Relaxed structures from a DFT study of an O vacancy holding one H in amorphous In-Ga-Zn oxide (In:Ga:Zn = 3:2:1)

They can include metastable forms and reference structures, such as a clean host or a free molecule. Learned potentials proposed many of the starting structures, and made any amorphous part.

A periodic cell (Ga24HIn36O101Zn12, net moment 1 μB), relaxed in r2SCAN:
174
Lattice="13.0773 0 0 0 13.0773 0 0 0 13.0773" pbc="T T T"
O 7.304 1.075 0.019
O 5.281 6.691 0.179
In 1.103 3.943 0.32
In 10.566 9.369 0.634
O 0.911 10.503 0.712
Ga 11.85 1.302 0.777
In 8.935 5.127 0.815
O 3.142 12.499 0.771
In 8.773 12.747 0.775
O 2.955 4.777 0.932
O 12.493 8.265 0.91
O 3.196 9.123 1.143
O 1.946 2.187 1.318
O 7.835 10.995 1.385
O 0.056 0.163 1.54
O 4.951 1.464 1.464
Zn 7.749 8.517 1.512
In 6.826 2.465 1.579
Ga 1.331 8.852 1.628
O 5.41 4.051 1.755
O 10.464 5.827 2.047
O 7.874 6.604 2.02
O 0.3 4.611 2.143
In 12.408 6.47 2.138
O 11.428 2.439 2.158
O 8.53 3.58 2.2
O 1.414 7.075 2.227
O 10.92 10.901 2.169
In 5.978 5.946 2.349
Zn 4.386 12.824 2.26
In 3.64 2.929 2.37
O 6.134 9.23 2.387
In 12.895 11.325 2.405
O 9.033 0.67 2.519
Ga 2.748 5.827 2.462
O 9.552 8.664 2.493
Ga 4.349 8.745 2.558
Ga 9.718 2.33 2.82
Zn 1.355 0.794 2.945
O 4.236 6.924 2.921
Ga 12.702 3.347 3.219
O 0.745 9.609 3.234
Ga 6.89 10.813 3.181
O 5.97 12.43 3.265
O 3.223 0.799 3.461
Ga 10.049 10.081 3.608
O 3.237 4.532 3.747
In 9.491 6.85 3.682
O 6.653 2.242 3.756
O 0.834 2.258 4.035
O 11.796 7.02 4.128
O 3.701 9.557 4.075
O 8.601 11.1 4.067
O 0.709 12.227 4.156
O 6.386 5.221 4.327
Zn 9.274 12.986 4.325
Ga 6.382 0.64 4.569
O 9.394 2.372 4.601
Zn 2.029 10.527 4.589
In 7.835 3.785 4.714
Zn 12.786 8.617 4.704
O 11.057 0.238 4.842
O 11.925 3.804 4.759
O 11.149 9.723 5.019
O 9.399 5.326 5.141
O 6.312 10.38 5.067
Ga 3.385 0.347 5.212
In 4.568 5.599 5.252
O 8.679 8.096 5.39
O 5.577 7.591 5.539
Ga 4.899 9.317 5.482
Ga 12.601 12.668 5.511
O 7.788 0.067 5.699
O 5.045 0.834 5.797
Ga 0.984 2.389 5.85
In 11.654 5.572 5.761
O 3.038 11.752 5.812
In 10.958 2.246 5.93
O 1.078 9.398 5.907
O 2.973 6.566 6.042
Zn 7.779 11.083 6.029
O 2.574 1.625 6.266
Ga 7.197 7.617 6.366
O 12.787 1.213 6.57
O 0.101 6.64 6.661
O 8.002 3.257 6.831
Zn 1.664 5.524 6.838
Zn 2.479 8.207 6.808
In 10.152 8.956 6.757
O 0.888 3.807 6.925
O 4.732 4.266 7.074
O 4 9.456 7.14
O 12.62 11.694 7.084
O 10.904 3.924 7.239
O 10.681 6.957 7.346
O 9.048 10.616 7.333
In 4.235 2.086 7.425
In 9.3 5.285 7.383
O 7.353 6.003 7.385
In 8.024 1.198 7.501
Ga 0.49 10.108 7.509
Ga 3.614 11.374 7.527
O 10.159 1.25 7.718
Zn 6.563 3.983 7.792
O 11.952 9.226 8.05
O 7.047 8.412 8.076
Ga 12.565 7.408 8.217
O 6.072 1.609 8.262
O 5.377 11.296 8.265
In 11.777 0.015 8.43
O 1.296 8.375 8.397
O 3.656 0.057 8.509
O 1.978 10.915 8.509
Zn 1.448 3.396 8.69
O 2.111 5.351 8.808
O 7.73 12.792 9.008
Ga 5.625 12.981 9.015
In 4.213 5.136 9.07
Ga 6.857 6.754 9.128
In 5.471 9.375 9.122
In 10.429 2.914 9.156
O 3.402 3 9.167
H 0.876 1.94 9.446
In 8.616 10.912 9.375
O 6.334 4.813 9.535
O 9.583 4.909 9.458
O 5.024 7.213 9.493
O 10.797 11.757 9.777
In 1.917 12.717 9.781
O 12.621 6.695 9.932
O 9.66 9.154 9.88
Zn 11.418 9.852 9.908
O 12.156 3.843 10.037
O 8.526 2.469 10.063
In 2.059 9.289 10.104
O 11.534 1.225 10.205
O 7.01 9.986 10.447
In 1.486 5.655 10.745
O 7.876 6.763 10.674
O 5.787 0.242 10.793
Ga 12.939 2.391 10.813
Ga 3.224 2.602 10.947
In 8.025 4.429 10.898
In 11.149 5.466 10.946
O 4.092 9.366 10.915
O 13.073 9.503 10.86
In 7.8 0.797 10.976
O 3.702 5.362 11.151
Ga 9.045 8.06 11.196
O 1.61 3.504 11.303
O 2.059 11.097 11.324
O 2.759 0.838 11.353
O 1.97 7.62 11.501
Ga 11.1 12.544 11.484
In 4.215 7.386 11.643
O 8.673 12.073 11.724
O 0.002 12.705 11.728
O 10.671 7.421 11.933
O 4.64 2.707 12.04
In 12.822 7.702 11.958
Ga 0.214 10.894 12.127
O 9.812 4.501 12.165
O 0.03 5.588 12.355
In 7.162 10.645 12.393
O 11.349 10.804 12.376
In 4.973 0.597 12.631
O 12.921 2.243 12.678
O 7.144 4.323 12.794
In 4.98 4.627 12.79
O 8.575 8.959 12.809
In 3.504 10.674 12.795
O 10.517 0.505 12.942
O 5.379 11.51 12.95
In 1.554 0.553 13.065

A periodic cell (Ga24HIn36O101Zn12, net moment 1 μB), relaxed in HSE06:
174
Lattice="13.0773 0 0 0 13.0773 0 0 0 13.0773" pbc="T T T"
O 7.285 1.1 0.027
O 5.255 6.693 0.148
In 1.09 3.948 0.314
In 10.573 9.381 0.65
O 0.892 10.496 0.726
O 3.177 12.517 0.722
Ga 11.864 1.297 0.782
In 8.93 5.125 0.815
In 8.755 12.787 0.762
O 2.941 4.766 0.94
O 12.473 8.252 0.898
O 3.2 9.163 1.135
O 1.938 2.191 1.307
O 7.846 11.031 1.369
O 0.071 0.157 1.544
O 4.942 1.48 1.481
Zn 7.751 8.484 1.509
In 6.815 2.465 1.602
Ga 1.342 8.861 1.631
O 5.418 4.057 1.733
O 10.448 5.851 2.041
O 7.854 6.581 2.035
O 0.257 4.613 2.12
In 12.397 6.476 2.134
O 11.438 2.421 2.172
O 8.538 3.556 2.152
O 1.412 7.079 2.201
O 10.951 10.863 2.196
In 3.623 2.967 2.315
Zn 4.374 12.841 2.269
Ga 2.763 5.852 2.444
In 5.975 5.918 2.384
O 6.144 9.254 2.352
In 12.907 11.325 2.416
O 9.064 0.663 2.515
O 9.543 8.656 2.499
Ga 4.365 8.763 2.531
Ga 9.719 2.33 2.813
O 4.253 6.943 2.874
Zn 1.337 0.808 2.959
Ga 12.693 3.36 3.225
O 0.757 9.612 3.236
Ga 6.901 10.822 3.162
O 5.974 12.432 3.261
O 3.196 0.761 3.465
Ga 10.048 10.062 3.615
O 3.264 4.553 3.718
In 9.494 6.845 3.685
O 6.704 2.231 3.756
O 0.843 2.288 4.035
O 11.801 7.009 4.123
O 3.718 9.551 4.059
O 8.61 11.094 4.056
O 0.676 12.228 4.169
O 6.364 5.174 4.344
Zn 9.278 12.979 4.316
Ga 6.383 0.638 4.564
O 9.418 2.405 4.592
Zn 2.043 10.516 4.602
In 7.842 3.777 4.744
Zn 12.785 8.622 4.699
O 11.935 3.811 4.775
O 11.034 0.239 4.899
O 11.135 9.697 5.03
O 6.324 10.361 5.044
O 9.394 5.331 5.144
Ga 3.382 0.345 5.215
In 4.561 5.58 5.275
O 8.68 8.08 5.403
O 5.588 7.572 5.528
Ga 4.913 9.301 5.463
Ga 12.591 12.678 5.531
O 7.787 0.063 5.694
O 5.039 0.859 5.771
In 11.651 5.575 5.759
O 3.045 11.753 5.818
In 10.955 2.252 5.94
Ga 0.99 2.391 5.85
O 1.073 9.401 5.917
O 2.979 6.56 6.046
Zn 7.789 11.075 6.008
O 2.578 1.623 6.269
Ga 7.196 7.603 6.372
O 12.786 1.227 6.565
O 0.088 6.63 6.668
O 7.992 3.23 6.833
Zn 2.488 8.212 6.811
In 10.149 8.946 6.762
O 0.917 3.802 6.925
Zn 1.659 5.535 6.859
O 4.733 4.257 7.087
O 4.012 9.455 7.112
O 12.622 11.712 7.11
O 10.888 3.922 7.241
O 10.681 6.96 7.342
O 9.026 10.582 7.339
In 4.234 2.077 7.427
In 9.315 5.3 7.392
O 7.373 5.997 7.394
In 8.019 1.177 7.494
Ga 0.488 10.114 7.514
Ga 3.614 11.355 7.53
O 10.153 1.255 7.732
Zn 6.569 3.983 7.796
O 7.02 8.394 8.077
O 11.955 9.225 8.056
O 6.068 1.579 8.239
Ga 12.578 7.414 8.221
O 5.352 11.28 8.311
In 11.764 0.019 8.445
O 1.298 8.377 8.401
O 3.654 0.047 8.504
O 1.984 10.901 8.511
Zn 1.467 3.392 8.689
O 2.129 5.344 8.82
O 7.726 12.789 9.013
Ga 5.607 12.978 9.027
In 4.221 5.118 9.083
Ga 6.853 6.747 9.132
In 5.485 9.368 9.148
In 10.415 2.911 9.162
O 3.418 2.99 9.175
H 0.862 1.944 9.449
In 8.612 10.916 9.372
O 6.338 4.813 9.537
O 9.58 4.904 9.453
O 5.026 7.203 9.501
O 10.796 11.766 9.791
In 1.921 12.71 9.771
O 12.63 6.683 9.923
O 9.654 9.178 9.895
Zn 11.416 9.86 9.917
O 8.534 2.475 10.097
O 12.117 3.83 10.053
In 2.046 9.286 10.11
O 11.546 1.217 10.205
O 7.02 9.997 10.457
In 1.491 5.656 10.742
O 7.888 6.774 10.659
O 5.769 0.309 10.789
Ga 12.932 2.396 10.817
In 8.037 4.443 10.897
In 11.146 5.467 10.933
O 4.08 9.352 10.897
O 13.071 9.494 10.878
In 7.781 0.808 10.971
Ga 3.208 2.603 10.954
O 3.702 5.352 11.146
Ga 9.054 8.064 11.195
O 2.717 0.848 11.335
O 1.598 3.514 11.301
O 2.057 11.085 11.328
O 1.969 7.613 11.484
Ga 11.119 12.546 11.496
In 4.204 7.377 11.62
O 8.648 12.108 11.735
O -0.001 12.695 11.766
O 10.682 7.408 11.887
In 12.817 7.689 11.953
O 4.596 2.71 12.079
Ga 0.212 10.886 12.14
O 9.806 4.539 12.164
O 0.042 5.59 12.341
In 7.189 10.651 12.398
O 11.344 10.795 12.379
In 4.985 0.607 12.647
O 12.919 2.244 12.679
O 7.144 4.36 12.768
In 5.001 4.638 12.771
O 8.597 8.956 12.819
In 3.528 10.684 12.764
O 5.394 11.511 12.894
O 10.53 0.496 12.955
In 1.561 0.554 13.064

A periodic cell (Ga24HIn36O101Zn12, charge -1), relaxed in r2SCAN:
174
Lattice="13.0773 0 0 0 13.0773 0 0 0 13.0773" pbc="T T T"
O 7.284 1.08 0.026
O 5.277 6.688 0.17
In 1.112 3.96 0.336
In 10.557 9.376 0.63
O 0.905 10.51 0.714
O 3.176 12.534 0.717
Ga 11.857 1.297 0.785
In 8.92 5.113 0.825
In 8.754 12.755 0.79
O 12.486 8.272 0.91
O 2.963 4.788 0.952
O 3.196 9.149 1.122
O 1.971 2.188 1.296
O 7.84 10.994 1.385
O 4.959 1.464 1.484
Zn 7.747 8.499 1.506
O 0.069 0.178 1.559
In 6.828 2.443 1.625
Ga 1.332 8.862 1.621
O 5.416 4.043 1.756
O 10.457 5.82 2.045
O 7.867 6.594 2.028
O 0.288 4.62 2.148
In 12.403 6.475 2.12
O 11.417 2.424 2.177
O 8.529 3.57 2.217
O 1.417 7.083 2.223
O 10.919 10.898 2.178
Zn 4.394 12.817 2.255
In 3.636 2.933 2.373
In 5.971 5.936 2.359
O 6.14 9.231 2.373
In 12.895 11.332 2.403
O 8.96 0.685 2.544
Ga 2.757 5.844 2.475
O 9.552 8.655 2.484
Ga 4.352 8.759 2.529
Zn 1.361 0.797 2.943
Ga 9.715 2.317 2.851
O 4.243 6.942 2.903
Ga 12.69 3.349 3.216
O 0.738 9.605 3.23
Ga 6.901 10.81 3.174
O 5.987 12.432 3.26
O 3.23 0.772 3.454
Ga 10.055 10.062 3.61
In 9.499 6.84 3.687
O 6.643 2.241 3.801
O 3.26 4.547 3.755
O 0.904 2.319 3.981
O 11.799 6.991 4.124
O 3.713 9.563 4.055
O 8.611 11.086 4.068
O 0.726 12.227 4.138
O 6.396 5.203 4.33
Zn 9.28 12.968 4.332
Ga 6.39 0.624 4.592
O 9.402 2.368 4.633
Zn 2.027 10.515 4.582
Zn 12.796 8.586 4.702
O 11.073 0.24 4.78
In 7.84 3.775 4.753
O 11.931 3.774 4.771
O 11.15 9.68 5.013
O 9.401 5.315 5.147
O 6.318 10.377 5.051
Ga 3.388 0.323 5.206
In 4.594 5.572 5.286
O 8.686 8.087 5.383
O 5.599 7.578 5.508
Ga 4.911 9.301 5.458
Ga 12.595 12.654 5.491
O 7.806 0.055 5.717
O 5.047 0.783 5.813
Ga 1.003 2.407 5.802
In 11.649 5.544 5.774
O 3.034 11.734 5.809
O 1.108 9.348 5.891
In 10.975 2.211 5.963
Zn 7.781 11.064 6.029
O 3.014 6.565 6.071
O 2.59 1.639 6.22
Ga 7.208 7.595 6.36
O 12.831 1.211 6.498
O 0.09 6.634 6.653
Zn 1.668 5.546 6.827
Zn 2.515 8.21 6.838
In 10.16 8.943 6.769
O 8.031 3.243 6.867
O 0.912 3.822 6.882
O 12.601 11.635 7.003
O 4.752 4.239 7.085
O 4.045 9.446 7.124
O 10.914 3.917 7.25
O 9.036 10.591 7.335
In 4.215 2.056 7.433
In 9.291 5.261 7.396
O 7.347 5.984 7.377
O 10.674 6.942 7.355
In 8.1 1.174 7.527
Ga 0.501 10.103 7.467
Ga 3.626 11.369 7.526
O 10.252 1.213 7.765
Zn 6.556 3.847 7.876
O 11.968 9.218 8.048
O 7.048 8.397 8.063
O 6.094 1.633 8.242
Ga 12.583 7.407 8.222
O 5.381 11.303 8.275
O 1.305 8.337 8.402
O 3.652 0.068 8.478
O 2.016 10.852 8.465
In 12.08 0.012 8.558
Zn 1.425 3.429 8.666
O 2.099 5.357 8.808
O 7.718 12.796 9.018
Ga 5.605 13.001 9.009
In 4.205 5.129 9.065
Ga 6.852 6.736 9.11
In 5.491 9.377 9.114
In 10.438 2.887 9.179
O 3.396 3.01 9.164
In 8.656 10.944 9.381
H 0.803 2.104 9.457
O 6.326 4.801 9.547
O 9.569 4.894 9.465
O 5.024 7.211 9.485
In 1.726 12.758 9.641
O 10.802 11.792 9.788
O 12.616 6.703 9.94
O 9.675 9.163 9.868
Zn 11.425 9.895 9.895
O 8.501 2.468 10.052
O 12.126 3.893 10.057
In 2.049 9.313 10.091
O 11.495 1.277 10.329
O 7.037 9.986 10.435
O 7.875 6.769 10.656
O 5.764 0.282 10.785
In 1.478 5.668 10.751
Ga 12.911 2.459 10.858
Ga 3.176 2.581 10.933
In 8.02 4.432 10.902
In 11.119 5.493 10.947
O 4.096 9.376 10.903
O 13.062 9.509 10.861
In 7.784 0.804 10.984
O 3.702 5.37 11.147
Ga 9.035 8.077 11.177
O 2.651 0.838 11.267
O 1.603 3.542 11.336
O 2.018 11.114 11.305
O 1.972 7.635 11.494
Ga 11.083 12.585 11.498
In 4.212 7.392 11.633
O 8.66 12.088 11.731
O 10.655 7.43 11.932
O 13.02 12.724 11.851
In 12.814 7.716 11.954
O 4.576 2.692 12.057
Ga 0.197 10.907 12.129
O 9.799 4.506 12.173
O 0.028 5.617 12.38
In 7.166 10.641 12.386
O 11.322 10.796 12.371
In 4.965 0.603 12.64
O 12.904 2.292 12.72
In 3.494 10.692 12.741
O 7.13 4.324 12.789
In 4.968 4.618 12.787
O 8.56 8.955 12.803
O 5.384 11.502 12.933
O 10.494 0.507 12.993
In 1.55 0.563 13.039

A periodic cell (Ga24HIn36O101Zn12, charge -1), relaxed in HSE06:
174
Lattice="13.0773 0 0 0 13.0773 0 0 0 13.0773" pbc="T T T"
O 7.263 1.106 0.036
O 5.253 6.693 0.131
In 1.098 3.966 0.33
In 10.564 9.395 0.647
O 0.882 10.502 0.729
O 3.216 12.555 0.663
Ga 11.873 1.292 0.795
In 8.915 5.113 0.822
In 8.74 12.797 0.778
O 12.461 8.259 0.897
O 2.95 4.779 0.956
O 3.203 9.195 1.117
O 1.962 2.193 1.286
O 7.855 11.031 1.368
O 4.95 1.484 1.51
Zn 7.751 8.469 1.501
O 0.087 0.17 1.56
Ga 1.346 8.873 1.623
In 6.82 2.442 1.658
O 5.428 4.051 1.73
O 10.44 5.846 2.037
O 7.847 6.573 2.04
O 0.246 4.623 2.124
In 12.39 6.481 2.116
O 11.429 2.406 2.196
O 8.538 3.548 2.168
O 1.417 7.088 2.192
O 10.949 10.865 2.206
In 3.62 2.979 2.31
O 6.153 9.259 2.338
Zn 4.385 12.832 2.262
In 5.971 5.909 2.399
In 12.906 11.331 2.414
O 8.981 0.688 2.541
Ga 2.774 5.872 2.453
O 9.542 8.65 2.489
Ga 4.371 8.78 2.503
Ga 9.717 2.323 2.847
O 4.261 6.964 2.851
Zn 1.343 0.806 2.961
Ga 12.687 3.361 3.223
O 0.752 9.605 3.232
Ga 6.914 10.821 3.155
O 5.995 12.436 3.256
O 3.198 0.712 3.459
Ga 10.055 10.045 3.617
O 3.291 4.572 3.722
In 9.503 6.837 3.689
O 6.689 2.234 3.81
O 0.913 2.345 3.982
O 3.731 9.558 4.041
O 11.804 6.98 4.119
O 8.619 11.083 4.057
O 0.689 12.223 4.151
Zn 9.28 12.966 4.32
O 6.373 5.16 4.351
Ga 6.39 0.622 4.591
O 9.424 2.405 4.626
Zn 2.04 10.501 4.595
Zn 12.795 8.589 4.697
O 11.049 0.245 4.829
In 7.846 3.769 4.789
O 11.947 3.781 4.788
O 11.137 9.653 5.023
O 6.33 10.361 5.03
O 9.394 5.322 5.147
Ga 3.384 0.314 5.211
In 4.588 5.552 5.313
O 8.686 8.074 5.392
Ga 4.925 9.289 5.444
O 5.607 7.563 5.5
Ga 12.58 12.66 5.51
O 7.805 0.051 5.714
O 5.04 0.799 5.793
Ga 1.007 2.405 5.803
In 11.641 5.546 5.774
O 3.036 11.729 5.82
O 1.103 9.345 5.9
In 10.973 2.217 5.973
Zn 7.792 11.057 6.008
O 3.019 6.555 6.08
O 2.593 1.632 6.219
Ga 7.207 7.585 6.364
O 12.827 1.221 6.492
O 0.077 6.619 6.663
Zn 1.661 5.551 6.849
Zn 2.525 8.211 6.841
In 10.159 8.932 6.773
O 8.021 3.219 6.874
O 0.945 3.81 6.888
O 12.594 11.64 7.018
O 4.752 4.227 7.099
O 4.054 9.447 7.102
O 10.898 3.92 7.247
O 10.669 6.944 7.349
O 9.019 10.559 7.339
In 4.205 2.044 7.436
In 9.302 5.272 7.406
O 7.366 5.983 7.383
In 8.096 1.155 7.52
Ga 0.497 10.106 7.468
Ga 3.619 11.351 7.534
O 10.243 1.223 7.775
Zn 6.555 3.823 7.892
O 7.02 8.384 8.062
O 11.972 9.212 8.053
O 6.086 1.609 8.222
Ga 12.599 7.411 8.226
O 5.35 11.292 8.322
O 1.31 8.338 8.405
O 3.642 0.062 8.476
O 2.012 10.842 8.472
In 12.089 0.006 8.584
Zn 1.438 3.424 8.674
O 2.116 5.35 8.821
O 7.713 12.795 9.021
Ga 5.583 13.001 9.022
In 4.211 5.112 9.075
Ga 6.847 6.73 9.108
In 5.506 9.374 9.139
In 10.424 2.877 9.182
O 3.408 3 9.173
In 8.657 10.949 9.373
H 0.794 2.097 9.469
O 6.33 4.8 9.546
O 9.569 4.884 9.46
O 5.026 7.201 9.488
In 1.718 12.758 9.633
O 10.804 11.798 9.801
O 12.627 6.688 9.931
O 9.669 9.188 9.883
Zn 11.426 9.9 9.903
O 8.503 2.474 10.081
O 12.092 3.873 10.066
In 2.036 9.309 10.098
O 11.493 1.268 10.337
O 7.05 10.004 10.441
O 7.887 6.781 10.636
In 1.484 5.67 10.75
O 5.747 0.345 10.782
Ga 12.898 2.455 10.865
Ga 3.16 2.583 10.942
In 8.033 4.447 10.898
In 11.118 5.489 10.93
O 4.087 9.363 10.883
O 13.058 9.498 10.88
In 7.767 0.815 10.976
O 3.705 5.358 11.139
O 2.593 0.853 11.243
Ga 9.045 8.079 11.174
O 1.59 3.554 11.335
O 2.017 11.095 11.314
O 1.974 7.628 11.477
Ga 11.099 12.591 11.508
In 4.203 7.383 11.605
O 8.642 12.128 11.741
O 10.665 7.412 11.881
In 12.805 7.702 11.949
O 13.025 12.715 11.874
O 4.533 2.693 12.097
Ga 0.196 10.9 12.141
O 9.794 4.541 12.171
O 0.04 5.621 12.365
In 7.199 10.649 12.389
O 11.319 10.793 12.377
In 4.994 0.617 12.662
O 12.901 2.293 12.723
In 3.525 10.703 12.708
O 7.132 4.366 12.758
In 4.993 4.632 12.764
O 8.584 8.954 12.81
O 5.407 11.505 12.88
O 10.51 0.495 13.01
In 1.56 0.564 13.038

A periodic cell (Ga24In36O102Zn12), relaxed in r2SCAN:
174
Lattice="13.0773 0 0 0 13.0773 0 0 0 13.0773" pbc="T T T"
O 10.488 0.393 0.004
In 1.638 0.48 0.085
O 5.293 6.713 0.193
In 1.083 3.86 0.261
In 10.565 9.291 0.551
O 0.807 10.463 0.625
Ga 11.839 1.225 0.841
In 8.952 5.11 0.806
In 8.707 12.77 0.827
O 2.942 4.733 0.914
O 12.561 8.181 0.893
O 3.144 9.051 1.104
O 2.944 12.268 1.052
O 1.94 2.158 1.303
O 7.723 11.047 1.317
O 4.907 1.425 1.397
Zn 7.684 8.467 1.445
O 0.069 0.144 1.605
Ga 1.275 8.794 1.571
In 6.815 2.383 1.654
O 5.434 4.009 1.714
O 7.855 6.579 2.024
O 0.255 4.548 2.072
O 10.461 5.797 2.055
O 10.907 10.846 2.082
O 11.411 2.355 2.24
O 8.505 3.565 2.187
In 12.414 6.427 2.152
Zn 4.356 12.792 2.238
O 1.411 7.032 2.278
O 6.078 9.229 2.321
In 3.627 2.909 2.355
Ga 2.744 5.788 2.445
In 5.967 5.905 2.363
O 9.51 8.638 2.416
In 12.887 11.288 2.367
Ga 4.301 8.707 2.534
O 8.841 0.729 2.565
Ga 9.688 2.33 2.842
O 4.229 6.892 2.913
Zn 1.355 0.738 3.029
Ga 6.823 10.799 3.131
Ga 12.722 3.309 3.216
O 0.742 9.588 3.186
O 5.945 12.44 3.248
O 3.249 0.835 3.471
Ga 10.013 10.057 3.517
O 3.252 4.499 3.729
In 9.457 6.838 3.651
O 6.579 2.256 3.801
O 8.555 11.069 3.981
O 0.884 2.273 4.058
O 11.781 7.025 4.123
O 3.66 9.513 4.059
O 0.675 12.179 4.167
O 6.357 5.215 4.346
Zn 9.24 12.942 4.304
Ga 6.334 0.627 4.575
O 9.368 2.387 4.622
Zn 12.773 8.638 4.648
Zn 2.006 10.51 4.569
In 7.807 3.795 4.743
O 11.017 0.196 4.803
O 11.99 3.8 4.776
O 11.121 9.734 4.936
O 6.248 10.346 5.014
O 9.39 5.314 5.122
Ga 3.389 0.343 5.215
In 4.529 5.571 5.273
O 8.641 8.088 5.331
Ga 4.84 9.287 5.48
Ga 12.557 12.637 5.509
O 5.531 7.567 5.573
O 7.761 0.03 5.661
In 11.646 5.577 5.735
O 5.038 0.8 5.847
O 3.025 11.74 5.793
In 10.963 2.234 5.895
Ga 0.971 2.395 5.893
O 1.043 9.391 5.895
Zn 7.729 11.032 5.946
O 2.893 6.477 6.04
O 2.549 1.587 6.271
Ga 7.182 7.606 6.346
O 12.748 1.195 6.507
O 0.113 6.552 6.708
In 10.146 8.932 6.663
O 8.004 3.252 6.849
Zn 2.4 8.123 6.803
Zn 1.661 5.408 6.993
O 0.909 3.687 7.139
O 4.746 4.235 7.106
O 3.921 9.429 7.139
O 12.614 11.707 7.12
O 10.899 3.898 7.218
O 9.026 10.585 7.215
O 10.662 6.938 7.283
In 8.012 1.177 7.425
In 9.303 5.262 7.379
O 7.382 6.018 7.385
In 4.157 2.097 7.467
Ga 0.466 10.104 7.509
Ga 3.567 11.361 7.513
O 10.163 1.219 7.684
Zn 6.555 3.85 7.893
O 7.035 8.446 8.04
O 11.904 9.189 7.981
O 6.058 1.642 8.248
Ga 12.511 7.378 8.195
O 5.356 11.284 8.188
O 1.233 8.444 8.394
In 11.761 0.013 8.47
O 3.686 0.062 8.526
O 1.931 11.008 8.544
O 2.239 5.658 8.844
Zn 1.081 3.027 8.92
O 7.743 12.785 8.925
Ga 5.659 12.962 8.947
In 10.377 2.84 9.097
In 4.226 5.154 9.056
Ga 6.868 6.78 9.1
In 5.425 9.375 9.086
O 3.204 2.975 9.156
In 8.569 10.842 9.226
O 0.543 1.066 9.401
O 6.342 4.841 9.534
O 9.727 4.869 9.456
O 5.068 7.262 9.529
O 10.751 11.631 9.654
O 9.605 9.111 9.83
Zn 11.383 9.776 9.846
O 12.53 6.642 9.91
In 2.092 12.758 9.882
O 8.447 2.548 9.984
O 12.281 3.352 9.994
In 2.019 9.302 10.117
O 11.001 0.983 10.402
O 6.951 10.082 10.382
O 7.935 6.754 10.616
O 5.863 0.165 10.732
In 1.615 5.608 10.771
O 13.035 9.531 10.841
In 7.812 0.857 10.895
In 8.099 4.518 10.868
In 11.392 5.134 10.894
O 4.046 9.389 10.928
Ga 12.636 1.688 10.963
Ga 3.274 2.626 10.96
O 3.782 5.382 11.167
Ga 9.04 8.075 11.209
O 1.673 3.479 11.293
O 2.023 11.136 11.321
Ga 10.603 12.405 11.444
O 2.956 0.822 11.495
O 1.936 7.615 11.506
In 4.222 7.417 11.661
O 8.691 12.132 11.662
O 0.128 12.876 11.77
O 4.802 2.757 11.9
In 12.792 7.672 11.899
O 9.898 4.556 12.144
O 10.653 7.69 12.108
Ga 0.118 10.995 12.07
O 0.026 5.523 12.258
In 7.069 10.688 12.341
O 11.288 10.855 12.306
In 5.063 0.668 12.538
O 12.775 2.264 12.719
O 7.22 4.425 12.749
In 5.06 4.643 12.765
O 8.42 9.002 12.754
In 3.425 10.668 12.838
O 5.279 11.584 12.912
O 7.3 1.104 13.048
